Relaxed point defects in AlS (R3m)

Each is one defect in a periodic cell, named by the atoms that it adds and removes. Nearby atoms may have rearranged, and its site needn't be the most stable one. Unless it was free, the lattice is the bulk crystal's, which may come from another functional.

One interstitial P atom (Al24PS24, charge -3), relaxed in r2SCAN+rVV10:
49
Lattice="10.6898 0 0 1.7816 7.2004 7.939 5.3449 -5.1431 7.939" pbc="T T T"
Al 3.592 0.104 2.45
Al 7.146 0.059 2.449
Al 10.685 0.088 2.47
S 8.927 -1.055 3.439
S 12.495 -1.018 3.428
S 5.355 -1.016 3.464
S 7.15 1.992 3.628
S 3.555 2.082 3.594
S 10.721 2.065 3.622
S 12.487 -3.157 6.644
S 8.873 -3.076 6.648
S 3.622 0.033 6.637
S 10.63 0.026 6.588
S 12.47 3.096 6.636
S 5.353 -3.078 6.664
S 7.123 -0.001 6.832
S 5.327 3.1 6.823
S 8.899 3.088 6.82
S 10.703 6.146 6.842
S 3.555 6.186 6.855
Al 5.324 -5.052 7.83
Al 8.918 -5.04 7.814
Al 7.119 -2.103 7.807
Al 10.713 -2.028 7.776
Al 14.226 -2.027 7.799
Al 5.287 0.991 7.822
Al 8.981 0.971 7.813
Al 12.442 0.983 7.773
Al 10.758 4.035 7.826
Al 3.476 4.075 7.822
Al 7.115 4.13 7.824
P 12.465 -1.014 9.096
Al 7.122 -2.097 10.403
Al 10.737 -2.026 10.413
Al 14.248 -2.023 10.424
Al 5.293 0.996 10.391
Al 8.988 0.976 10.374
Al 12.459 0.983 10.424
Al 10.765 4.036 10.39
Al 7.126 4.13 10.384
Al 14.176 4.071 10.403
S 7.137 0.011 11.374
S 5.342 3.1 11.393
S 8.908 3.081 11.383
S 10.639 0.029 11.599
S 14.317 0.042 11.586
S 12.475 3.088 11.578
S 12.461 1.041 14.74
Al 14.257 2.111 15.757

One interstitial P atom (Al24PS24, charge -1), relaxed in r2SCAN+rVV10:
49
Lattice="10.6898 0 0 1.7816 7.2004 7.939 5.3449 -5.1431 7.939" pbc="T T T"
Al 3.621 0.013 2.451
Al 7.152 0.102 2.479
Al 10.722 0.081 2.459
S 8.937 -1.024 3.429
S 5.386 -1.016 3.495
S 12.512 -1.012 3.46
S 3.602 2.082 3.497
S 10.734 2.1 3.548
S 7.282 1.933 3.878
S 12.6 -3.221 6.403
S 10.629 0.173 6.394
S 5.357 -3.058 6.724
S 12.488 3.087 6.696
S 8.914 -3.069 6.772
S 7.126 -0.001 6.801
S 5.339 3.094 6.776
S 8.922 3.098 6.827
S 10.711 6.175 6.83
S 3.519 -0.024 6.903
Al 10.854 -1.963 7.177
Al 5.359 -5.069 7.824
Al 12.494 -5.053 7.799
Al 14.119 -2.161 7.841
Al 7.095 -2.056 7.822
Al 5.338 1.029 7.827
Al 8.978 0.984 7.786
Al 12.312 0.969 7.825
Al 3.518 4.097 7.809
Al 7.128 4.127 7.818
Al 10.766 4.086 7.813
P 11.836 -1.39 9.097
Al 14.161 -2.158 10.387
Al 7.122 -2.033 10.401
Al 5.355 1.042 10.38
Al 8.992 0.995 10.41
Al 12.328 0.992 10.378
Al 7.135 4.131 10.385
Al 10.765 4.09 10.374
Al 14.234 4.096 10.397
Al 10.885 -1.942 11.049
S 14.222 -0.012 11.302
S 7.146 0.028 11.425
S 5.362 3.096 11.419
S 8.93 3.102 11.373
S 12.492 3.103 11.499
S 10.652 0.201 11.811
S 12.507 1.04 14.726
S 8.919 1.048 14.757
Al 10.727 2.062 15.757

One interstitial P atom (Al24PS24, charge +1), relaxed in r2SCAN+rVV10:
49
Lattice="10.6898 0 0 1.7816 7.2004 7.939 5.3449 -5.1431 7.939" pbc="T T T"
Al 3.524 0.054 2.445
Al 10.656 -0.064 2.472
Al 7.154 -0.006 2.456
S 10.631 2.112 3.314
S 5.334 -1.028 3.412
S 12.459 -1.014 3.536
S 3.524 2.076 3.536
S 8.895 -1.054 3.554
S 7.03 1.997 3.613
S 3.77 0.094 6.256
S 12.382 -3.156 6.623
S 10.605 -0.052 6.637
S 8.853 -3.106 6.654
S 8.914 3.076 6.731
S 7.144 0.025 6.802
S 5.356 3.092 6.759
S 7.111 6.178 6.824
S 5.27 -3.053 6.974
S 12.481 3.003 6.969
Al 14.088 -1.862 7.327
Al 12.585 0.78 7.315
Al 10.641 -2.098 7.778
Al 7.191 -2.038 7.808
Al 5.312 1.024 7.776
Al 8.937 1.046 7.813
Al 7.14 4.09 7.808
Al 10.63 4.11 7.845
Al 3.626 4.154 7.827
P 12.904 -0.776 9.116
Al 10.677 -2.062 10.356
Al 7.186 -2.022 10.356
Al 5.303 1.035 10.44
Al 8.922 1.064 10.41
Al 7.142 4.089 10.385
Al 10.615 4.114 10.408
Al 14.318 4.155 10.389
Al 14.097 -1.845 10.908
Al 12.569 0.792 10.915
S 12.484 3.014 11.255
S 7.128 0.023 11.406
S 5.362 3.102 11.461
S 8.892 3.085 11.502
S 10.591 -0.054 11.56
S 14.445 0.122 11.971
S 8.877 1.035 14.679
S 16.06 1 14.711
Al 10.639 2.1 15.734
Al 14.283 2.05 15.742
Al 7.112 1.989 15.801

One interstitial P atom (Al24PS24, atomic moments summing to 0.4 μB), relaxed in r2SCAN+rVV10:
49
Lattice="10.6898 0 0 1.7816 7.2004 7.939 5.3449 -5.1431 7.939" pbc="T T T"
Al 3.609 -0.004 2.455
Al 10.713 0.005 2.457
Al 7.15 0.056 2.496
S 10.686 2.099 3.427
S 5.375 -1.027 3.504
S 8.929 -1.042 3.473
S 12.508 -1.018 3.487
S 3.603 2.075 3.496
S 7.27 1.897 3.916
S 12.588 -3.242 6.374
S 10.645 0.164 6.451
S 12.481 3.113 6.679
S 8.931 -3.059 6.797
S 7.127 0.001 6.769
S 5.342 3.099 6.762
S 8.922 3.093 6.816
S 5.33 -3.051 6.851
S 3.533 0.012 6.865
Al 10.881 -1.976 7.182
Al 14.064 -2.105 7.741
Al 7.133 -2.017 7.845
Al 5.363 1.043 7.819
Al 8.949 0.994 7.787
Al 12.354 1.041 7.803
Al 3.529 4.114 7.793
Al 7.129 4.126 7.812
Al 10.748 4.102 7.805
P 11.967 -1.428 9.116
Al 7.148 -2.001 10.406
Al 5.375 1.05 10.383
Al 8.952 1 10.419
Al 12.357 1.022 10.37
Al 7.133 4.124 10.382
Al 10.746 4.096 10.377
Al 14.238 4.101 10.389
Al 14.079 -2.105 10.473
Al 10.899 -1.979 11.069
S 14.232 0.019 11.328
S 5.359 3.098 11.42
S 8.924 3.097 11.387
S 7.137 0.03 11.469
S 12.486 3.105 11.484
S 10.658 0.179 11.751
S 12.502 1.039 14.715
S 16.049 1.027 14.728
S 8.926 1.057 14.721
Al 14.276 2.113 15.726
Al 7.138 2.06 15.767
Al 10.723 2.053 15.758
